Relaxed structures from a DFT study of Si at the coherent interface of Rh(111) with Ru(0001)

They can include metastable forms and reference structures, such as a clean host or a free molecule. Learned potentials proposed many of the starting structures, and made any amorphous part.

A periodic cell (Rh83Ru48Si), relaxed in r2SCAN with the first 24 atoms held:
132
Lattice="8.0618 4.6545 0 -8.0618 4.6545 0 1.3436 -0.7757 23.9322" pbc="T T T"
Ru -1.354 2.332 19.419
Ru 1.334 2.332 19.419
Ru 4.021 2.332 19.419
Ru -5.385 4.658 19.419
Ru -2.697 4.659 19.419
Ru -0.01 4.659 19.419
Ru 2.677 4.659 19.419
Ru 5.365 4.659 19.419
Ru 8.052 4.659 19.419
Ru -1.354 6.986 19.419
Ru 1.334 6.986 19.419
Ru 4.021 6.986 19.419
Rh -0.01 1.556 21.583
Rh 2.678 1.556 21.583
Rh -6.728 3.884 21.583
Rh -4.041 3.883 21.583
Rh -1.354 3.883 21.583
Rh 1.334 3.883 21.583
Rh 4.021 3.883 21.583
Rh 6.708 3.884 21.583
Rh -2.697 6.21 21.583
Rh -0.01 6.21 21.583
Rh 2.677 6.21 21.583
Rh 5.365 6.21 21.583
Rh -1.353 0.781 2.073
Rh 1.335 0.78 2.079
Rh -2.697 3.108 2.079
Rh -0.01 3.107 2.073
Rh 2.677 3.108 2.075
Rh 5.365 3.111 2.08
Rh -4.041 5.435 2.074
Rh -1.354 5.436 2.074
Rh 1.332 5.435 2.079
Rh 4.02 5.435 2.074
Rh -0.01 7.762 2.075
Rh 2.677 7.762 2.073
Rh -4.039 2.335 4.271
Rh -1.356 2.335 4.271
Rh 1.33 2.337 4.271
Rh 4.019 2.329 4.271
Rh -5.389 4.663 4.261
Rh -2.698 4.659 4.27
Rh -0.007 4.663 4.261
Rh 2.682 4.662 4.271
Rh 5.364 4.657 4.262
Rh 8.046 4.662 4.271
Rh -1.352 6.984 4.271
Rh 1.337 6.992 4.271
Rh -2.698 1.575 6.477
Rh -0.007 1.557 6.462
Rh 2.675 1.557 6.466
Rh -6.728 3.891 6.466
Rh -4.028 3.88 6.477
Rh -1.366 3.879 6.477
Rh 1.333 3.891 6.466
Rh 4.025 3.885 6.466
Rh 6.704 3.886 6.466
Rh -2.697 6.218 6.462
Rh -0.008 6.212 6.466
Rh 2.674 6.212 6.463
Si -2.696 3.111 8.625
Rh -1.369 0.812 8.652
Rh 1.335 0.782 8.652
Rh -5.349 3.107 8.653
Rh -0.044 3.107 8.653
Rh 2.678 3.108 8.655
Rh 5.365 3.109 8.652
Rh -4.023 5.407 8.652
Rh -1.371 5.407 8.653
Rh 1.333 5.436 8.653
Rh 4.036 5.466 8.652
Rh -0.009 7.764 8.656
Rh -0.007 0.005 10.88
Rh -4.036 2.334 10.868
Rh -1.36 2.334 10.868
Rh 1.334 2.327 10.88
Rh 4.023 2.335 10.88
Rh -5.388 4.659 10.883
Rh -2.698 4.652 10.866
Rh -0.009 4.66 10.882
Rh 2.672 4.66 10.88
Rh 5.364 4.656 10.883
Rh -1.358 6.989 10.879
Rh 1.331 6.981 10.879
Ru -0.014 1.564 13.046
Ru 2.681 1.559 13.047
Ru -6.725 3.887 13.046
Ru 1.333 3.887 13.047
Ru 4.022 3.889 13.046
Ru 6.71 3.889 13.046
Ru -2.696 6.207 13.046
Ru -0.011 6.214 13.047
Ru 2.685 6.219 13.045
Ru -2.696 1.56 13.052
Ru -4.039 3.888 13.052
Ru -1.352 3.888 13.053
Ru -0.009 0.006 15.159
Ru -4.04 2.334 15.165
Ru -1.354 2.333 15.165
Ru 1.334 2.332 15.159
Ru 4.023 2.334 15.16
Ru -5.384 4.66 15.163
Ru -2.697 4.66 15.166
Ru -0.01 4.661 15.163
Ru 2.677 4.66 15.16
Ru 5.365 4.661 15.162
Ru -1.355 6.989 15.159
Ru 1.334 6.987 15.159
Ru -2.696 1.558 17.303
Ru -0.008 1.559 17.303
Ru 2.678 1.561 17.301
Ru -6.728 3.886 17.301
Ru -4.04 3.887 17.302
Ru -1.352 3.887 17.302
Ru 1.335 3.887 17.301
Ru 4.022 3.886 17.301
Ru 6.71 3.886 17.301
Ru -2.696 6.214 17.304
Ru -0.009 6.215 17.301
Ru 2.678 6.214 17.303
Rh -1.354 0.783 23.816
Rh 1.334 0.782 23.817
Rh 4.02 0.782 23.815
Rh -5.385 3.11 23.815
Rh -2.698 3.109 23.816
Rh -0.012 3.109 23.816
Rh 2.676 3.11 23.814
Rh 5.364 3.109 23.815
Rh 8.051 3.109 23.814
Rh -1.355 5.438 23.818
Rh 1.333 5.437 23.814
Rh 4.019 5.436 23.817

A periodic cell (Rh83Ru48Si), relaxed in r2SCAN with the first 24 atoms held:
132
Lattice="8.0618 4.6545 0 -8.0618 4.6545 0 1.3436 -0.7757 23.9322" pbc="T T T"
Ru -1.354 2.332 19.419
Ru 1.334 2.332 19.419
Ru 4.021 2.332 19.419
Ru -5.385 4.658 19.419
Ru -2.697 4.659 19.419
Ru -0.01 4.659 19.419
Ru 2.677 4.659 19.419
Ru 5.365 4.659 19.419
Ru 8.052 4.659 19.419
Ru -1.354 6.986 19.419
Ru 1.334 6.986 19.419
Ru 4.021 6.986 19.419
Rh -0.01 1.556 21.583
Rh 2.678 1.556 21.583
Rh -6.728 3.884 21.583
Rh -4.041 3.883 21.583
Rh -1.354 3.883 21.583
Rh 1.334 3.883 21.583
Rh 4.021 3.883 21.583
Rh 6.708 3.884 21.583
Rh -2.697 6.21 21.583
Rh -0.01 6.21 21.583
Rh 2.677 6.21 21.583
Rh 5.365 6.21 21.583
Rh -1.354 0.781 2.076
Rh 1.334 0.78 2.077
Rh -5.384 3.108 2.076
Rh -2.697 3.106 2.075
Rh -0.011 3.107 2.076
Rh 2.677 3.107 2.076
Rh 5.365 3.107 2.076
Rh -4.041 5.434 2.076
Rh -1.354 5.436 2.078
Rh 1.333 5.434 2.075
Rh 4.02 5.434 2.077
Rh -0.011 7.762 2.076
Rh -0.01 0.006 4.268
Rh -4.041 2.333 4.269
Rh -1.354 2.334 4.273
Rh 1.334 2.333 4.269
Rh 4.021 2.334 4.27
Rh -5.384 4.66 4.273
Rh -2.698 4.661 4.269
Rh -0.011 4.661 4.268
Rh 2.676 4.66 4.273
Rh 5.364 4.661 4.269
Rh -1.354 6.99 4.275
Rh 1.333 6.988 4.269
Rh -2.695 1.561 6.465
Rh -0.013 1.56 6.464
Rh 2.674 1.562 6.466
Rh -6.733 3.887 6.466
Rh -4.043 3.887 6.458
Rh -1.354 3.883 6.464
Rh 1.336 3.887 6.458
Rh 4.025 3.887 6.466
Rh 6.708 3.885 6.457
Rh -2.699 6.209 6.466
Rh -0.009 6.209 6.466
Rh 2.68 6.217 6.465
Rh -1.353 0.792 8.676
Rh 1.339 0.777 8.654
Rh -5.384 3.111 8.658
Rh -2.687 3.102 8.677
Rh -0.019 3.102 8.676
Rh 2.678 3.111 8.658
Rh 5.369 3.106 8.658
Rh -4.043 5.434 8.658
Rh -1.353 5.441 8.654
Rh 1.337 5.434 8.658
Rh 4.016 5.432 8.654
Rh -0.013 7.76 8.658
Si -1.354 2.337 10.783
Rh -0.024 0.035 10.886
Rh -4.012 2.334 10.886
Rh 1.304 2.334 10.885
Rh 4.021 2.335 10.884
Rh -2.681 4.634 10.885
Rh -0.026 4.636 10.885
Rh -5.384 4.663 10.89
Rh 2.677 4.662 10.89
Rh 5.38 4.69 10.885
Rh -1.354 6.99 10.89
Rh 1.334 6.99 10.884
Ru -2.679 1.57 13.049
Ru 2.68 1.562 13.048
Ru -6.726 3.888 13.047
Ru -4.037 3.888 13.047
Ru 1.333 3.888 13.047
Ru 4.023 3.888 13.047
Ru 6.71 3.891 13.048
Ru -2.696 6.216 13.047
Ru -0.008 6.216 13.048
Ru 2.679 6.216 13.048
Ru -0.024 1.57 13.05
Ru -1.351 3.87 13.051
Ru -0.009 0.005 15.165
Ru -4.041 2.336 15.165
Ru -1.353 2.334 15.157
Ru 1.335 2.335 15.165
Ru 4.022 2.334 15.164
Ru -5.383 4.661 15.161
Ru -2.697 4.662 15.164
Ru -0.009 4.662 15.165
Ru 2.677 4.66 15.161
Ru 5.366 4.66 15.164
Ru -1.353 6.99 15.16
Ru 1.334 6.989 15.164
Ru -2.695 1.56 17.303
Ru -0.01 1.56 17.303
Ru 2.68 1.559 17.305
Ru -6.725 3.886 17.305
Ru -4.039 3.886 17.298
Ru -1.352 3.885 17.303
Ru 1.334 3.886 17.298
Ru 4.021 3.886 17.305
Ru 6.709 3.887 17.299
Ru -2.696 6.216 17.305
Ru -0.009 6.216 17.305
Ru 2.677 6.214 17.305
Rh -1.354 0.782 23.814
Rh 1.334 0.783 23.815
Rh 4.02 0.782 23.816
Rh -5.385 3.11 23.816
Rh -2.698 3.11 23.816
Rh -0.011 3.11 23.815
Rh 2.676 3.11 23.816
Rh 5.364 3.109 23.816
Rh 8.052 3.11 23.816
Rh -1.354 5.438 23.817
Rh 1.333 5.437 23.816
Rh 4.02 5.437 23.817

A periodic cell (Rh84Ru48Si), relaxed in r2SCAN with the first 24 atoms held:
133
Lattice="8.0618 4.6545 0 -8.0618 4.6545 0 1.3436 -0.7757 23.9322" pbc="T T T"
Ru -1.354 2.332 19.419
Ru 1.334 2.332 19.419
Ru 4.021 2.332 19.419
Ru -5.385 4.658 19.419
Ru -2.697 4.659 19.419
Ru -0.01 4.659 19.419
Ru 2.677 4.659 19.419
Ru 5.365 4.659 19.419
Ru 8.052 4.659 19.419
Ru -1.354 6.986 19.419
Ru 1.334 6.986 19.419
Ru 4.021 6.986 19.419
Rh -0.01 1.556 21.583
Rh 2.678 1.556 21.583
Rh -6.728 3.884 21.583
Rh -4.041 3.883 21.583
Rh -1.354 3.883 21.583
Rh 1.334 3.883 21.583
Rh 4.021 3.883 21.583
Rh 6.708 3.884 21.583
Rh -2.697 6.21 21.583
Rh -0.01 6.21 21.583
Rh 2.677 6.21 21.583
Rh 5.365 6.21 21.583
Rh 1.335 0.778 2.047
Rh -2.699 3.11 2.041
Rh -0.011 3.103 2.041
Rh 2.68 3.102 2.041
Rh 5.367 3.11 2.04
Rh -4.038 5.434 2.043
Rh -1.349 5.433 2.041
Rh 1.335 5.431 2.043
Rh 4.018 5.434 2.04
Rh 6.707 5.434 2.043
Rh -0.008 7.761 2.047
Rh 2.677 7.761 2.046
Rh -0.011 0.005 4.223
Rh -4.037 2.33 4.221
Rh -1.359 2.336 4.221
Rh 1.335 2.335 4.221
Rh 4.029 2.336 4.221
Rh -5.381 4.66 4.223
Rh -2.689 4.662 4.222
Rh -0.009 4.652 4.222
Rh 2.679 4.652 4.222
Rh 5.36 4.662 4.222
Rh -1.355 6.985 4.221
Rh 1.335 6.984 4.222
Rh -2.7 1.559 6.427
Rh -0.04 1.567 6.38
Rh 2.71 1.567 6.38
Rh -6.726 3.884 6.411
Rh -4.016 3.906 6.381
Rh -1.351 3.884 6.414
Rh 1.335 3.879 6.427
Rh 4.022 3.885 6.413
Rh 6.686 3.906 6.381
Rh -2.692 6.213 6.426
Rh -0.001 6.18 6.38
Rh 2.671 6.18 6.381
Rh 1.337 1.019 8.458
Rh -5.172 2.986 8.46
Rh -0.219 7.639 8.459
Rh -2.647 3.109 8.641
Rh -0.034 3.143 8.641
Rh 2.706 3.144 8.641
Rh 5.319 3.11 8.64
Rh -4.04 5.431 8.633
Rh -1.371 5.389 8.642
Rh 1.336 5.436 8.633
Rh 4.042 5.39 8.641
Rh 6.713 5.431 8.634
Si 1.334 8.535 9.696
Rh 1.334 2.343 10.889
Rh -1.362 2.364 10.889
Rh 4.03 2.364 10.888
Rh -0.033 4.635 10.89
Rh 2.701 4.635 10.889
Rh -2.664 4.65 10.889
Rh 5.333 4.651 10.889
Rh -1.364 6.98 10.89
Rh 4.031 6.98 10.889
Rh -0.187 0.108 11.016
Rh -5.207 4.762 11.016
Rh 1.334 6.779 11.017
Ru -2.701 1.563 13.072
Ru 0.001 1.589 13.091
Ru 2.671 1.589 13.09
Ru -6.726 3.886 13.086
Ru -4.017 3.865 13.09
Ru -1.351 3.886 13.069
Ru 1.336 3.878 13.071
Ru 4.023 3.885 13.068
Ru 6.689 3.865 13.091
Ru -2.689 6.217 13.072
Ru -0.037 6.206 13.091
Ru 2.709 6.206 13.09
Ru -0.01 0.006 15.183
Ru -4.036 2.33 15.201
Ru -1.353 2.334 15.182
Ru 1.334 2.337 15.203
Ru 4.023 2.334 15.182
Ru -5.383 4.66 15.183
Ru -2.694 4.66 15.182
Ru -0.01 4.658 15.182
Ru 2.679 4.658 15.181
Ru 5.363 4.66 15.182
Ru -1.357 6.985 15.202
Ru 1.335 6.986 15.183
Ru -2.694 1.558 17.317
Ru -0.011 1.559 17.316
Ru 2.681 1.558 17.316
Ru -6.727 3.886 17.319
Ru -4.039 3.889 17.315
Ru -1.352 3.886 17.314
Ru 1.335 3.888 17.316
Ru 4.022 3.886 17.314
Ru 6.709 3.889 17.315
Ru -2.697 6.213 17.317
Ru -0.007 6.211 17.315
Ru 2.677 6.211 17.315
Rh -1.354 0.781 23.799
Rh 1.334 0.78 23.797
Rh 4.021 0.78 23.797
Rh -5.384 3.108 23.8
Rh -2.698 3.109 23.796
Rh -0.01 3.108 23.796
Rh 2.677 3.107 23.798
Rh 5.364 3.108 23.796
Rh 8.053 3.109 23.796
Rh -1.353 5.436 23.799
Rh 1.335 5.436 23.796
Rh 4.02 5.436 23.796

A slab (Rh83Ru48Si), relaxed in r2SCAN with the first 24 atoms held:
132
Lattice="8.0618 4.6545 0 -8.0618 4.6545 0 0 0 34.64" pbc="T T F"
Ru -0.002 0.003 12.831
Ru -4.033 2.33 12.831
Ru -1.346 2.33 12.831
Ru 1.341 2.33 12.831
Ru 4.029 2.33 12.831
Ru -5.377 4.657 12.831
Ru -2.689 4.657 12.831
Ru -0.002 4.657 12.831
Ru 2.685 4.657 12.831
Ru 5.372 4.657 12.831
Ru -1.346 6.984 12.831
Ru 1.341 6.984 12.831
Rh -2.69 1.555 14.995
Rh -0.002 1.554 14.995
Rh 2.685 1.555 14.995
Rh -6.721 3.882 14.995
Rh -4.033 3.881 14.995
Rh -1.346 3.881 14.995
Rh 1.341 3.881 14.995
Rh 4.029 3.881 14.995
Rh 6.716 3.882 14.995
Rh -2.689 6.209 14.995
Rh -0.002 6.209 14.995
Rh 2.685 6.209 14.995
Ru -2.688 1.555 6.505
Ru -0.001 1.555 6.505
Ru 2.687 1.555 6.506
Ru -6.719 3.882 6.505
Ru -4.032 3.882 6.505
Ru -1.344 3.882 6.505
Ru 1.343 3.882 6.505
Ru 4.031 3.882 6.505
Ru 6.718 3.882 6.505
Ru -2.688 6.21 6.506
Ru 0 6.21 6.505
Ru 2.687 6.21 6.506
Ru -0.001 0.003 8.566
Ru -4.032 2.33 8.566
Ru -1.345 2.33 8.566
Ru 1.342 2.33 8.566
Ru 4.029 2.33 8.566
Ru -5.376 4.658 8.566
Ru -2.689 4.657 8.566
Ru -0.001 4.658 8.566
Ru 2.686 4.657 8.566
Ru 5.373 4.657 8.566
Ru -1.345 6.985 8.566
Ru 1.342 6.985 8.566
Ru -2.69 1.554 10.712
Ru -0.003 1.554 10.712
Ru 2.684 1.554 10.712
Ru -6.721 3.881 10.712
Ru -4.034 3.881 10.712
Ru -1.347 3.881 10.712
Ru 1.341 3.881 10.712
Ru 4.028 3.881 10.712
Ru 6.715 3.881 10.712
Ru -2.69 6.208 10.712
Ru -0.003 6.208 10.712
Ru 2.684 6.208 10.712
Rh -1.346 0.778 17.223
Rh 1.341 0.778 17.223
Rh -5.377 3.106 17.224
Rh -2.689 3.105 17.224
Rh -0.003 3.105 17.223
Rh 2.683 3.105 17.223
Rh 5.372 3.106 17.224
Rh -4.034 5.433 17.224
Rh -1.346 5.432 17.224
Rh 1.34 5.432 17.224
Rh 4.028 5.432 17.224
Rh -0.003 7.761 17.224
Rh -0.004 0.002 19.419
Rh -4.035 2.329 19.415
Rh -1.347 2.329 19.419
Rh 1.338 2.328 19.418
Rh 4.027 2.329 19.415
Rh -5.377 4.655 19.42
Rh -2.692 4.656 19.414
Rh -0.004 4.659 19.42
Rh 2.683 4.656 19.415
Rh 5.368 4.655 19.42
Rh -1.348 6.983 19.415
Rh 1.339 6.983 19.414
Rh -0.005 1.553 21.617
Rh 2.682 1.551 21.61
Rh -6.722 3.881 21.611
Rh -4.036 3.88 21.612
Rh -1.347 3.88 21.611
Rh 1.337 3.88 21.61
Rh 4.026 3.88 21.613
Rh 6.712 3.881 21.611
Rh -2.692 6.207 21.609
Rh -0.005 6.207 21.612
Rh 2.682 6.207 21.609
Rh 5.37 6.206 21.611
Rh 1.339 0.775 23.821
Rh -2.707 3.111 23.793
Rh -0.006 3.106 23.821
Rh 2.694 3.111 23.793
Rh 5.374 3.102 23.819
Rh -4.04 5.437 23.817
Rh -1.354 5.425 23.818
Rh 1.341 5.425 23.817
Rh 4.027 5.437 23.819
Rh 6.71 5.429 23.822
Rh -0.006 7.742 23.793
Rh 2.674 7.757 23.818
Rh -0.006 0.011 25.998
Rh -4.032 2.329 25.998
Rh -1.341 2.322 25.998
Rh 1.328 2.322 25.996
Rh 4.019 2.329 25.998
Rh -5.369 4.648 25.998
Rh 2.679 4.65 25.998
Rh 5.357 4.648 25.999
Rh -2.692 4.651 25.998
Rh -0.006 4.668 25.998
Rh -1.346 6.986 25.998
Rh 1.335 6.985 25.998
Si -0.009 1.55 28.005
Rh -4.036 3.875 28.149
Rh 4.016 3.874 28.149
Rh -0.009 6.21 28.149
Rh -2.655 1.545 28.16
Rh 2.636 1.543 28.159
Rh -1.329 3.848 28.159
Rh 1.307 3.845 28.159
Rh -6.741 3.914 28.159
Rh 6.725 3.915 28.16
Rh -2.696 6.205 28.157
Rh 2.678 6.204 28.157

A slab (Rh83Ru48Si), relaxed in r2SCAN with the first 24 atoms held:
132
Lattice="8.0618 4.6545 0 -8.0618 4.6545 0 0 0 34.64" pbc="T T F"
Ru -0.002 0.003 12.831
Ru -4.033 2.33 12.831
Ru -1.346 2.33 12.831
Ru 1.341 2.33 12.831
Ru 4.029 2.33 12.831
Ru -5.377 4.657 12.831
Ru -2.689 4.657 12.831
Ru -0.002 4.657 12.831
Ru 2.685 4.657 12.831
Ru 5.372 4.657 12.831
Ru -1.346 6.984 12.831
Ru 1.341 6.984 12.831
Rh -2.69 1.555 14.995
Rh -0.002 1.554 14.995
Rh 2.685 1.555 14.995
Rh -6.721 3.882 14.995
Rh -4.033 3.881 14.995
Rh -1.346 3.881 14.995
Rh 1.341 3.881 14.995
Rh 4.029 3.881 14.995
Rh 6.716 3.882 14.995
Rh -2.689 6.209 14.995
Rh -0.002 6.209 14.995
Rh 2.685 6.209 14.995
Ru -2.687 1.555 6.506
Ru -0.001 1.555 6.506
Ru 2.687 1.555 6.506
Ru -6.719 3.882 6.506
Ru -4.032 3.882 6.506
Ru -1.344 3.882 6.506
Ru 1.343 3.882 6.506
Ru 4.03 3.882 6.506
Ru 6.718 3.882 6.506
Ru -2.688 6.21 6.506
Ru 0 6.21 6.506
Ru 2.687 6.21 6.506
Ru -0.001 0.003 8.566
Ru -4.032 2.33 8.566
Ru -1.345 2.33 8.566
Ru 1.342 2.33 8.566
Ru 4.029 2.33 8.566
Ru -5.376 4.658 8.566
Ru -2.689 4.657 8.566
Ru -0.001 4.658 8.566
Ru 2.686 4.657 8.566
Ru 5.373 4.657 8.566
Ru -1.345 6.985 8.566
Ru 1.342 6.985 8.566
Ru -2.69 1.554 10.712
Ru -0.003 1.554 10.712
Ru 2.684 1.554 10.712
Ru -6.721 3.881 10.712
Ru -4.034 3.881 10.712
Ru -1.346 3.881 10.712
Ru 1.341 3.881 10.712
Ru 4.028 3.881 10.712
Ru 6.715 3.881 10.712
Ru -2.69 6.208 10.712
Ru -0.003 6.208 10.712
Ru 2.684 6.208 10.712
Rh -1.346 0.779 17.223
Rh 1.342 0.777 17.225
Rh -5.377 3.106 17.223
Rh -2.689 3.105 17.223
Rh -0.004 3.105 17.223
Rh 2.685 3.106 17.223
Rh 5.372 3.105 17.222
Rh -4.034 5.432 17.222
Rh -1.346 5.434 17.225
Rh 1.342 5.432 17.223
Rh 4.027 5.432 17.225
Rh -0.003 7.76 17.222
Rh -0.003 0.002 19.412
Rh -1.348 2.329 19.42
Rh 1.34 2.328 19.413
Rh 4.027 2.329 19.415
Rh -5.374 4.653 19.422
Rh -2.69 4.657 19.412
Rh -0.005 4.657 19.413
Rh 2.679 4.654 19.422
Rh 5.37 4.656 19.413
Rh -1.348 6.988 19.422
Rh 1.34 6.983 19.415
Rh 4.027 6.982 19.412
Rh -2.689 1.554 21.612
Rh -0.008 1.554 21.611
Rh 2.68 1.555 21.609
Rh -4.037 3.88 21.607
Rh -1.349 3.876 21.611
Rh 1.339 3.88 21.606
Rh 4.029 3.881 21.609
Rh 6.713 3.878 21.607
Rh -2.693 6.204 21.609
Rh -0.004 6.204 21.609
Rh 2.685 6.21 21.609
Rh 1.336 8.535 21.609
Rh -1.349 0.793 23.831
Rh 1.339 0.775 23.807
Rh -2.678 3.095 23.831
Rh -0.02 3.095 23.828
Rh 2.682 3.106 23.815
Rh 5.37 3.102 23.816
Rh -4.039 5.431 23.815
Rh -1.35 5.432 23.807
Rh 1.34 5.43 23.815
Rh 4.024 5.43 23.809
Rh -0.007 7.756 23.815
Rh 2.681 7.76 23.816
Rh -0.021 0.029 25.983
Rh -4.002 2.328 25.984
Si -1.351 2.327 26.047
Rh 1.304 2.327 25.982
Rh 4.024 2.328 25.985
Rh -2.676 4.628 25.983
Rh -0.024 4.626 25.982
Rh -5.382 4.656 25.985
Rh 2.682 4.655 25.985
Rh 5.386 4.685 25.984
Rh -1.349 6.98 25.985
Rh 1.338 6.982 25.985
Rh 2.678 1.55 28.127
Rh -2.669 1.566 28.104
Rh -0.037 1.567 28.101
Rh -1.352 3.844 28.101
Rh -4.05 3.884 28.135
Rh 1.344 3.882 28.134
Rh 4.022 3.878 28.128
Rh -2.695 6.206 28.128
Rh -0.009 6.205 28.127
Rh 2.679 6.204 28.128
Rh -1.352 8.52 28.135
Rh 1.337 8.532 28.128

A slab (Rh84Ru48Si), relaxed in r2SCAN with the first 24 atoms held:
133
Lattice="8.0618 4.6545 0 -8.0618 4.6545 0 0 0 34.64" pbc="T T F"
Ru -0.002 0.003 12.831
Ru -4.033 2.33 12.831
Ru -1.346 2.33 12.831
Ru 1.341 2.33 12.831
Ru 4.029 2.33 12.831
Ru -5.377 4.657 12.831
Ru -2.689 4.657 12.831
Ru -0.002 4.657 12.831
Ru 2.685 4.657 12.831
Ru 5.372 4.657 12.831
Ru -1.346 6.984 12.831
Ru 1.341 6.984 12.831
Rh -2.69 1.555 14.995
Rh -0.002 1.554 14.995
Rh 2.685 1.555 14.995
Rh -6.721 3.882 14.995
Rh -4.033 3.881 14.995
Rh -1.346 3.881 14.995
Rh 1.341 3.881 14.995
Rh 4.029 3.881 14.995
Rh 6.716 3.882 14.995
Rh -2.689 6.209 14.995
Rh -0.002 6.209 14.995
Rh 2.685 6.209 14.995
Si 0.002 0.005 4.801
Ru -2.71 1.567 6.513
Ru 2.708 1.567 6.513
Ru -0.002 1.666 6.454
Ru -6.624 3.826 6.455
Ru 6.623 3.827 6.455
Ru -4.036 3.872 6.504
Ru -1.335 3.884 6.503
Ru 1.332 3.883 6.504
Ru 4.033 3.871 6.504
Ru -2.696 6.217 6.504
Ru -0.001 6.184 6.513
Ru 2.693 6.216 6.503
Ru -0.002 0.003 8.566
Ru -4.036 2.331 8.562
Ru -1.347 2.331 8.568
Ru 1.343 2.33 8.568
Ru 4.033 2.332 8.562
Ru -5.376 4.658 8.568
Ru -2.689 4.658 8.568
Ru -0.002 4.654 8.562
Ru 2.686 4.657 8.568
Ru 5.371 4.658 8.567
Ru -1.345 6.982 8.567
Ru 1.342 6.983 8.568
Ru -0.004 1.549 10.709
Ru -2.689 1.553 10.72
Ru 2.683 1.553 10.72
Ru -6.725 3.883 10.709
Ru -4.035 3.881 10.713
Ru -1.347 3.88 10.713
Ru 1.341 3.88 10.713
Ru 4.029 3.881 10.713
Ru 6.718 3.883 10.708
Ru -2.69 6.209 10.713
Ru -0.003 6.21 10.72
Ru 2.683 6.208 10.713
Rh -1.347 0.778 17.226
Rh 1.341 0.778 17.226
Rh -5.376 3.105 17.226
Rh -2.69 3.105 17.225
Rh -0.003 3.107 17.226
Rh 2.684 3.105 17.225
Rh 5.371 3.105 17.226
Rh -4.034 5.432 17.225
Rh -1.347 5.433 17.225
Rh 1.341 5.433 17.225
Rh 4.028 5.432 17.225
Rh -0.003 7.76 17.226
Rh -1.348 2.329 19.419
Rh 1.339 2.329 19.419
Rh 4.026 2.329 19.419
Rh -5.379 4.656 19.419
Rh -2.692 4.656 19.418
Rh -0.004 4.656 19.42
Rh 2.683 4.656 19.418
Rh 5.37 4.656 19.419
Rh 8.057 4.656 19.418
Rh -1.348 6.983 19.419
Rh 1.339 6.983 19.419
Rh 4.027 6.983 19.42
Rh -0.005 1.552 21.613
Rh 2.682 1.552 21.613
Rh -4.036 3.88 21.614
Rh -1.349 3.88 21.614
Rh 1.338 3.88 21.614
Rh 4.025 3.88 21.614
Rh 6.713 3.88 21.613
Rh -2.693 6.207 21.614
Rh -0.006 6.207 21.613
Rh 2.682 6.207 21.614
Rh 5.369 6.207 21.613
Rh 1.338 8.534 21.613
Rh 1.337 0.776 23.819
Rh -2.694 3.103 23.819
Rh -0.007 3.103 23.819
Rh 2.68 3.103 23.819
Rh 5.367 3.103 23.819
Rh -4.038 5.43 23.819
Rh -1.351 5.43 23.819
Rh 1.337 5.43 23.819
Rh 4.024 5.431 23.819
Rh 6.711 5.43 23.819
Rh -0.007 7.758 23.819
Rh 2.68 7.758 23.819
Rh -1.35 2.328 25.997
Rh 1.337 2.328 25.997
Rh 4.024 2.328 25.997
Rh -5.381 4.655 25.997
Rh -2.694 4.655 25.997
Rh -0.006 4.655 25.997
Rh 2.681 4.655 25.997
Rh 5.368 4.655 25.997
Rh 8.055 4.655 25.997
Rh -1.35 6.982 25.997
Rh 1.337 6.982 25.997
Rh 4.025 6.982 25.997
Rh -0.01 1.55 28.149
Rh 2.678 1.55 28.149
Rh -4.041 3.877 28.149
Rh -1.353 3.877 28.149
Rh 1.334 3.877 28.149
Rh 4.021 3.877 28.149
Rh 6.709 3.877 28.149
Rh -2.697 6.205 28.149
Rh -0.01 6.204 28.149
Rh 2.678 6.205 28.149
Rh 5.365 6.205 28.149
Rh 1.334 8.532 28.149
